Relaxed surfaces of GaV4Te4Se4 (F-43m)

Miller indices refer to the conventional cell with roughly a = 10.8 Å. A slab's termination, or an adsorbate's site, needn't be the most stable one. Unless it was free, the lattice is the bulk crystal's, which may come from another functional.

A (531) slab (6 Ga, 24 Se, 24 Te and 24 V atoms, net moment 31.4 μB), relaxed in r2SCAN+rVV10 with the first 32 atoms held:
78
Lattice="13.0781 0 0 -2.1797 12.8952 0 0 0 27.2466" pbc="T T F"
Ga 0 0 11.59
Te 5.341 1.899 11.659
Te 11.88 2.227 11.838
Se 10.93 8.479 11.806
V 3.04 5.807 11.933
Te 4.359 8.364 12.017
V 9.579 6.507 12.314
Se 2.18 3.669 12.747
Te 8.935 3.721 12.651
Se 1.074 10.113 12.695
Se 7.613 10.161 12.721
V 2.18 12.294 12.695
V 6.999 7.815 13.026
Ga 6.539 3.316 13.395
Te 11.88 5.214 13.464
Te 5.341 5.543 13.643
Se 4.391 11.795 13.611
V 9.579 9.123 13.738
Te 10.898 11.68 13.822
V 3.04 9.823 14.119
Se 9.793 0.534 14.5
Se 3.254 0.582 14.526
V 10.898 2.714 14.5
Te 2.396 7.037 14.456
Se 8.719 6.984 14.552
V 0.46 11.131 14.831
Ga 0 6.632 15.2
Te 5.341 8.53 15.269
Se 0.031 2.216 15.415
Te -1.198 8.859 15.448
V 3.04 12.439 15.543
Te 6.539 2.101 15.626
Se 5.521 12.685 7.538
V 8.785 1.893 7.76
Te 3.135 7.842 7.88
Se 11.086 1.606 8.358
Te 6.993 9.823 8.868
Se 1.257 3.775 8.98
V 7.503 12.568 9
Se 7.541 3.353 9.19
V 2.394 5.832 9.3
V 7.118 0.955 9.642
Ga 4.433 9.416 9.572
Te 9.867 11.321 9.714
Te 3.252 11.743 10.024
Se 4.465 5.051 10.086
Te 10.867 5.139 10.063
V 9.678 2.546 10.188
V 3.024 3.064 10.638
Te 2.423 0.406 10.76
Se 1.076 6.882 10.946
Se 7.661 6.897 10.869
V 8.703 9.127 10.887
Se 8.87 0.346 11.145
V 0.311 4.502 11.232
V 11.802 0.094 15.97
V 4.311 6.084 16.145
Se 3.139 3.894 16.161
Se 2.179 10.308 16.344
Te 8.877 10.279 16.323
Se 9.86 3.7 16.49
V 9.042 1.329 16.561
Se 6.512 5.436 17.102
Te -1.134 11.912 17.185
Ga 6.498 9.827 17.252
V 12.061 2.963 17.379
Te 5.296 12.155 17.361
V 5.062 3.456 17.544
Te -0.167 5.574 17.603
Se 3.078 7.207 17.984
Se 10.904 0.86 18.123
Te 4.611 0.823 18.217
Ga 2.094 1.077 18.199
V 2.37 4.83 18.247
V 5.111 6.324 18.775
Te 0.815 2.854 19.493
Te 6.378 8.434 19.487
Se 4.331 4.355 19.813
